Relaxed structures: Cmcm YSi(010) on Pm-3m SrZrO3(110)

3 cells of YSi(010) on 2 of SrZrO3(110), with [100] along [001]; the film is strained by +1.7% and −3.2% in the plane and +0.6% along its normal. The learned potential PET-MAD placed the film on the substrate, for up to three pairs of terminations. DFT then relaxed up to 6 Å on each side of the interface, with the rest of the substrate held and the rest of the film rigid, and the same atoms of each slab alone.

The interface (42 O, 18 Si, 14 Sr, 18 Y and 14 Zr atoms), relaxed in r2SCAN+rVV10:
106
Lattice="4.1398 0 0 0 11.7092 0 0 0 50.4" pbc="T T F"
O 2.075 4.827 7.608
O 2.075 10.681 7.608
O 0.002 2.68 8.316
O 0.002 8.534 8.316
Sr 0.002 0.119 8.465
Zr 2.072 3.133 8.519
Sr 0.002 5.974 8.465
Zr 2.072 8.988 8.519
O 2.071 1.164 9.679
O 2.071 7.019 9.679
O 2.069 4.005 10.279
O 2.069 9.86 10.279
Zr 2.07 0.033 11.357
O 0.001 5.761 11.397
Zr 2.07 5.888 11.357
O 0.001 11.615 11.397
Sr 0 3.079 11.563
Sr 0 8.934 11.563
O 2.07 1.464 12.873
O 2.07 4.391 12.873
O 2.07 7.318 12.873
O 2.07 10.245 12.873
Sr 0 0 14.336
O 0 2.927 14.336
Zr 2.07 2.927 14.336
Sr 0 5.855 14.336
O 0 8.782 14.336
Zr 2.07 8.782 14.336
O 2.07 1.464 15.8
O 2.07 4.391 15.8
O 2.07 7.318 15.8
O 2.07 10.245 15.8
O 0 0 17.264
Zr 2.07 0 17.264
Sr 0 2.927 17.264
O 0 5.855 17.264
Zr 2.07 5.855 17.264
Sr 0 8.782 17.264
O 2.07 1.464 18.727
O 2.07 4.391 18.727
O 2.07 7.318 18.727
O 2.07 10.245 18.727
Sr 0 0 20.191
O 0 2.927 20.191
Zr 2.07 2.927 20.191
Sr 0 5.855 20.191
O 0 8.782 20.191
Zr 2.07 8.782 20.191
O 2.07 1.464 21.655
O 2.07 4.391 21.655
O 2.07 7.318 21.655
O 2.07 10.245 21.655
Sr 0 8.931 22.902
Sr 0 3.008 23.027
O 0 11.702 23.045
O 0 5.842 23.112
Zr 2.07 5.807 23.138
Zr 2.07 0.011 23.165
O 2.07 3.983 24.239
O 2.07 9.845 24.185
O 2.07 0.924 25.015
O 2.07 6.713 25.006
O 0 8.573 25.57
O 0 2.889 25.671
Zr 2.07 8.641 25.723
Sr 0 5.565 25.936
Zr 2.07 2.845 25.961
Sr 0 11.42 26.294
O 2.07 4.559 27.107
O 2.07 9.976 27.218
Y 2.07 5.114 29.21
Y 2.07 9.26 29.281
Y 2.07 1.354 29.435
Si 0 7.173 29.949
Si 0 3.273 30.134
Si 0 11.136 30.11
Si 0 5.249 31.597
Si 0 9.142 31.619
Si 0 1.348 31.698
Y 2.07 7.188 32.279
Y 2.07 11.098 32.346
Y 2.07 3.307 32.356
Y 0 1.341 34.638
Y 0 5.244 34.638
Y 0 9.147 34.638
Si 2.07 3.29 35.335
Si 2.07 7.193 35.335
Si 2.07 11.097 35.335
Si 2.07 1.34 36.923
Si 2.07 5.243 36.923
Si 2.07 9.146 36.923
Y 0 3.292 37.622
Y 0 7.195 37.622
Y 0 11.098 37.622
Y 2.071 1.34 39.911
Y 2.071 5.243 39.911
Y 2.071 9.146 39.911
Si 4.139 3.292 40.636
Si 4.139 7.195 40.636
Si 4.139 11.098 40.636
Si 0 1.341 42.194
Si 0 5.244 42.194
Si 0 9.147 42.194
Y 2.071 3.296 42.836
Y 2.071 7.199 42.836
Y 2.071 11.102 42.836

The strained slab of Cmcm YSi(010) alone (18 Si and 18 Y atoms), relaxed in r2SCAN+rVV10:
36
Lattice="4.1398 0 0 0 11.7092 0 0 0 26.88" pbc="T T F"
Y 2.069 1.149 6.721
Y 2.069 5.053 6.721
Y 2.069 8.956 6.721
Si 4.139 3.101 7.336
Si 4.139 7.004 7.336
Si 4.139 10.907 7.336
Si 4.139 1.15 8.949
Si 4.139 5.053 8.95
Si 4.139 8.956 8.949
Y 2.069 3.102 9.629
Y 2.069 7.005 9.629
Y 2.069 10.908 9.629
Y 4.138 1.15 11.948
Y 4.138 5.053 11.948
Y 4.138 8.956 11.948
Si 2.069 3.1 12.646
Si 2.069 7.003 12.646
Si 2.069 10.906 12.646
Si 2.069 1.149 14.233
Si 2.069 5.053 14.233
Si 2.069 8.956 14.233
Y 4.139 3.102 14.933
Y 4.139 7.005 14.933
Y 4.139 10.908 14.933
Y 2.07 1.15 17.222
Y 2.07 5.053 17.222
Y 2.07 8.956 17.222
Si 4.138 3.102 17.946
Si 4.138 7.005 17.946
Si 4.138 10.908 17.946
Si 4.138 1.151 19.505
Si 4.138 5.054 19.505
Si 4.138 8.957 19.505
Y 2.07 3.105 20.146
Y 2.07 7.008 20.146
Y 2.07 10.911 20.146
